Relaxed crystal structures

SnGe2O6 (P42/mnm), relaxed in r2SCAN+rVV10:
{"group": "P4_2/mnm", "cell": {"a": 4.519, "c": 8.926}, "sites": [["Sn", "2a", 0, 0, 0], ["Ge", "4e", 0, 0, 0.333], ["O", "4f", 0.3179, 0.3179, 0], ["O", "8j", 0.2987, 0.2987, 0.3232]]}

PbGe13O28 (Cmmm), relaxed in r2SCAN+rVV10:
{"group": "Cmmm", "cell": {"a": 6.298, "b": 6.251, "c": 20.381}, "sites": [["Pb", "2a", 0, 0, 0], ["Ge", "4l", 0, 0.5, 0.0781], ["Ge", "4k", 0, 0, 0.1508], ["Ge", "4l", 0, 0.5, 0.2193], ["Ge", "4k", 0, 0, 0.2903], ["Ge", "4l", 0, 0.5, 0.3598], ["Ge", "4k", 0, 0, 0.4301], ["Ge", "2c", 0.5, 0, 0.5], ["O", "4g", 0.3253, 0, 0], ["O", "8n", 0, 0.2041, 0.0831], ["O", "8o", 0.3045, 0, 0.1492], ["O", "8n", 0, 0.194, 0.2204], ["O", "8o", 0.3064, 0, 0.2897], ["O", "8n", 0, 0.1937, 0.3601], ["O", "8o", 0.3064, 0, 0.4299], ["O", "4j", 0, 0.1937, 0.5]]}

AlGe6VO16 (Pmmm), relaxed in r2SCAN+rVV10:
{"group": "Pmmm", "cell": {"a": 5.696, "b": 6.238, "c": 6.25}, "sites": [["Al", "1a", 0, 0, 0], ["Ge", "1g", 0, 0.5, 0.5], ["Ge", "1h", 0.5, 0.5, 0.5], ["Ge", "2j", 0.2512, 0, 0.5], ["Ge", "2k", 0.2453, 0.5, 0], ["V", "1b", 0.5, 0, 0], ["O", "2m", 0, 0.3027, 0], ["O", "2n", 0, 0.1936, 0.5], ["O", "2o", 0.5, 0.3076, 0], ["O", "2p", 0.5, 0.1953, 0.5], ["O", "4w", 0.2572, 0, 0.1946], ["O", "4x", 0.25, 0.5, 0.306]]}

AlGe14VO32 (Cmmm), relaxed in r2SCAN+rVV10:
{"group": "Cmmm", "cell": {"a": 12.457, "b": 12.47, "c": 5.717}, "sites": [["V", "2a", 0, 0, 0], ["Al", "2d", 0, 0, 0.5], ["Ge", "2b", 0.5, 0, 0], ["Ge", "2c", 0.5, 0, 0.5], ["Ge", "4e", 0.25, 0.25, 0], ["Ge", "4f", 0.25, 0.25, 0.5], ["Ge", "8o", 0.2498, 0, 0.2523], ["Ge", "8n", 0, 0.2507, 0.2494], ["O", "4g", 0.1538, 0, 0], ["O", "4h", 0.152, 0, 0.5], ["O", "4g", 0.3471, 0, 0], ["O", "4h", 0.3477, 0, 0.5], ["O", "8p", 0.0974, 0.2519, 0], ["O", "8q", 0.097, 0.2495, 0.5], ["O", "8n", 0, 0.0974, 0.2422], ["O", "8n", 0, 0.403, 0.2504], ["O", "16r", 0.2495, 0.1529, 0.25]]}

GaGe14VO32 (Cmmm), relaxed in r2SCAN+rVV10:
{"group": "Cmmm", "cell": {"a": 12.478, "b": 12.489, "c": 5.737}, "sites": [["V", "2a", 0, 0, 0], ["Ga", "2d", 0, 0, 0.5], ["Ge", "2b", 0.5, 0, 0], ["Ge", "2c", 0.5, 0, 0.5], ["Ge", "4e", 0.25, 0.25, 0], ["Ge", "4f", 0.25, 0.25, 0.5], ["Ge", "8o", 0.2508, 0, 0.2514], ["Ge", "8n", 0, 0.2518, 0.2489], ["O", "4g", 0.1547, 0, 0], ["O", "4h", 0.1548, 0, 0.5], ["O", "4g", 0.3478, 0, 0], ["O", "4h", 0.3484, 0, 0.5], ["O", "8p", 0.0976, 0.2536, 0], ["O", "8q", 0.0968, 0.2493, 0.5], ["O", "8n", 0, 0.0996, 0.2342], ["O", "8n", 0, 0.4033, 0.2506], ["O", "16r", 0.2495, 0.153, 0.25]]}

MgGe14MoO32 (Cmmm), relaxed in r2SCAN+rVV10:
{"group": "Cmmm", "cell": {"a": 12.56, "b": 12.563, "c": 5.746}, "sites": [["Mo", "2a", 0, 0, 0], ["Mg", "2d", 0, 0, 0.5], ["Ge", "2b", 0.5, 0, 0], ["Ge", "2c", 0.5, 0, 0.5], ["Ge", "4e", 0.25, 0.25, 0], ["Ge", "4f", 0.25, 0.25, 0.5], ["Ge", "8o", 0.253, 0, 0.2548], ["Ge", "8n", 0, 0.2544, 0.2492], ["O", "4g", 0.1571, 0, 0], ["O", "4h", 0.1596, 0, 0.5], ["O", "4g", 0.348, 0, 0], ["O", "4h", 0.3516, 0, 0.5], ["O", "8p", 0.0975, 0.255, 0], ["O", "8q", 0.0966, 0.251, 0.5], ["O", "8n", 0, 0.1033, 0.232], ["O", "8n", 0, 0.4041, 0.2497], ["O", "16r", 0.2495, 0.1533, 0.2496]]}

GaGe14VO32 (Cm), relaxed in r2SCAN+rVV10:
{"group": "Cm", "cell": {"a": 12.442, "b": 12.52, "c": 5.743, "beta": 90.05}, "sites": [["V", "2a", 0.0058, 0, -0.0013], ["Ga", "2a", 0.2532, 0, 0.2514], ["Ge", "2a", 0.0015, 0, 0.5013], ["Ge", "2a", 0.4989, 0, -0.0011], ["Ge", "2a", 0.4998, 0, 0.5008], ["Ge", "2a", 0.2534, 0, 0.7465], ["Ge", "2a", 0.7501, 0, 0.249], ["Ge", "2a", 0.7499, 0, 0.7513], ["Ge", "4b", 0.25, 0.2504, 0.0012], ["Ge", "4b", 0.2498, 0.2499, 0.4987], ["Ge", "4b", -0.0001, 0.2532, 0.2499], ["Ge", "4b", 0, 0.2534, 0.7504], ["O", "2a", 0.1498, 0, 0.9897], ["O", "2a", 0.1495, 0, 0.5079], ["O", "2a", 0.3493, 0, 0.9914], ["O", "2a", 0.3501, 0, 0.5072], ["O", "2a", 0.6522, 0, -0.0001], ["O", "2a", 0.6543, 0, 0.5002], ["O", "2a", 0.847, 0, -0.0004], ["O", "2a", 0.8501, 0, 0.501], ["O", "4b", 0.0967, 0.251, 0.0001], ["O", "4b", 0.0964, 0.2496, 0.5002], ["O", "4b", 0.9033, 0.251, 0], ["O", "4b", 0.9033, 0.2496, 0.5002], ["O", "4b", 0.0003, 0.097, 0.2459], ["O", "4b", -0.002, 0.0979, 0.7562], ["O", "4b", 0.0004, 0.4036, 0.2505], ["O", "4b", 0.0031, 0.403, 0.7492], ["O", "4b", 0.2489, 0.1566, 0.2493], ["O", "4b", 0.249, 0.1536, 0.7504], ["O", "4b", 0.7508, 0.1509, 0.2503], ["O", "4b", 0.7506, 0.1528, 0.7498]]}
